Relaxed structures: AlP/Al0.375Ga0.625As0.1875P0.8125 on In0.0625Ga0.9375P(001)

Each layer is strained to the substrate's lattice, and an alloy is one quasirandom cell.

Bulk Al0.375Ga0.625As0.1875P0.8125, strained in its (001) plane (6 Al, 3 As, 10 Ga and 13 P atoms), relaxed in r2SCAN+rVV10:
32
Lattice="7.7259 0 0 0 7.7259 0 0 0 11.013" pbc="T T T"
Al 3.903 7.721 0.643
Al 7.685 0 0.651
Ga 3.87 3.874 0.687
Ga 7.72 3.866 0.694
P 1.938 3.873 2.054
P 5.788 3.87 2.054
As 1.937 7.72 2.053
P 5.788 7.716 2.056
Al 5.751 1.939 3.398
Al 1.977 1.974 3.445
Al 5.793 5.784 3.433
Ga 1.933 5.755 3.479
P 3.879 1.946 4.826
As 7.713 1.947 4.817
P 3.876 5.778 4.819
P 7.713 5.776 4.82
Ga 3.869 3.868 6.208
Ga 7.721 3.903 6.243
Ga 3.902 7.719 6.164
Ga 7.686 7.682 6.197
P 1.939 3.87 7.583
P 5.787 3.869 7.579
As 1.938 7.718 7.586
P 5.787 7.716 7.583
Al 5.794 1.942 8.936
Ga 5.787 5.78 8.942
Ga 1.931 1.976 8.981
Ga 1.938 5.749 8.991
P 3.876 1.949 10.323
P 7.713 1.947 10.322
P 3.877 5.782 10.322
P 7.711 5.78 10.32

A superlattice of the two layers (35 Al, 5 As, 13 Ga and 43 P atoms), relaxed in r2SCAN:
96
Lattice="7.7258 0 0 0 7.7258 0 0 0 32.9079" pbc="T T T"
Al 3.871 3.867 0.679
Al 7.718 3.904 0.716
Al 0.002 7.685 0.701
Al 3.861 7.721 0.665
P 1.941 7.717 2.05
P 5.785 7.716 2.048
P 1.941 3.871 2.052
P 5.785 3.872 2.068
Al 1.932 1.931 3.408
Al 5.793 1.927 3.412
Al 1.941 5.794 3.424
Al 5.785 5.798 3.429
P 0.001 1.93 4.775
P 3.862 1.93 4.778
P 0.001 5.795 4.78
P 3.861 5.795 4.797
Al 0 0.001 6.143
Al 0 3.862 6.142
Al 3.863 3.859 6.149
Al 3.862 0.004 6.15
P 1.93 0.001 7.51
P 5.796 0.001 7.51
P 1.93 3.861 7.51
P 5.796 3.862 7.51
Al 1.931 1.93 8.874
Al 5.795 1.931 8.875
Al 1.931 5.795 8.872
Al 5.794 5.795 8.874
P 0.001 1.929 10.237
P 3.862 1.929 10.238
P 0.001 5.796 10.238
P 3.862 5.796 10.238
Al 0 0.001 11.604
Al 3.863 0 11.606
Al 0.004 3.862 11.596
Al 3.859 3.862 11.598
P 5.796 3.861 12.949
P 1.93 0.002 12.972
P 5.796 0.003 12.972
P 1.93 3.861 12.967
Al 1.931 1.934 14.338
Al 5.794 1.945 14.327
Al 1.927 5.792 14.33
Al 5.799 5.782 14.317
P 3.868 1.941 15.694
P 7.72 1.94 15.697
P 3.869 5.789 15.671
P 7.719 5.787 15.692
Al 3.905 7.716 17.028
Al 7.683 7.725 17.045
Ga 0.003 3.866 17.076
Ga 3.861 3.879 17.06
P 1.94 3.872 18.441
P 5.786 3.872 18.424
As 1.939 7.72 18.44
P 5.786 7.715 18.443
Al 5.75 1.942 19.775
Al 1.979 1.973 19.828
Al 5.792 5.781 19.813
Ga 1.933 5.755 19.864
P 3.881 1.948 21.206
As 7.712 1.948 21.195
P 3.878 5.777 21.2
P 7.711 5.775 21.2
Ga 3.904 7.719 22.542
Ga 3.871 3.868 22.59
Ga 7.72 3.903 22.624
Ga 7.685 7.683 22.574
P 1.939 3.87 23.962
P 5.788 3.868 23.959
As 1.938 7.719 23.963
P 5.787 7.718 23.961
Al 5.794 1.941 25.314
Ga 5.787 5.781 25.319
Ga 1.931 1.977 25.361
Ga 1.938 5.749 25.369
P 3.878 1.95 26.7
P 7.711 1.948 26.7
P 3.879 5.781 26.698
P 7.71 5.78 26.698
Al 7.685 0 28.037
Al 3.902 7.721 28.029
Ga 3.875 3.875 28.077
Ga 7.715 3.867 28.086
P 1.938 3.87 29.437
As 1.936 7.72 29.435
P 5.788 7.717 29.438
P 5.788 3.87 29.456
Al 5.753 1.929 30.791
Al 1.975 1.973 30.826
Al 5.793 5.795 30.827
Ga 1.933 5.752 30.858
P 3.873 1.939 32.215
As 7.718 1.939 32.212
P 3.871 5.787 32.21
P 7.717 5.787 32.211
